Relaxed structures: SnSiTe3

In SnSiTe3, a fraction x of the Si atoms was replaced by Ge. Every composition used one cell of 10 atoms with 2 of these sites, and the atoms and the lattice relaxed.

Sn2SiGeTe6 (P31m), relaxed in rev-vdW-DF2 (VASP):
{"group": "P31m", "cell": {"a": 7.183, "c": 7.031}, "sites": [["Ge", "1a", 0, 0, 0.164], ["Si", "1a", 0, 0, 0.8226], ["Sn", "2b", "1/3", "2/3", 0.0035], ["Te", "3c", 0, 0.344, 0.2884], ["Te", "3c", 0, 0.6631, 0.7137]]}

SnGeTe3 (P-31m), relaxed in rev-vdW-DF2 (VASP):
{"group": "P-31m", "cell": {"a": 7.21, "c": 7.032}, "sites": [["Ge", "2e", 0, 0, 0.1749], ["Sn", "2c", "1/3", "2/3", 0], ["Te", "6k", 0, 0.3456, 0.2896]]}
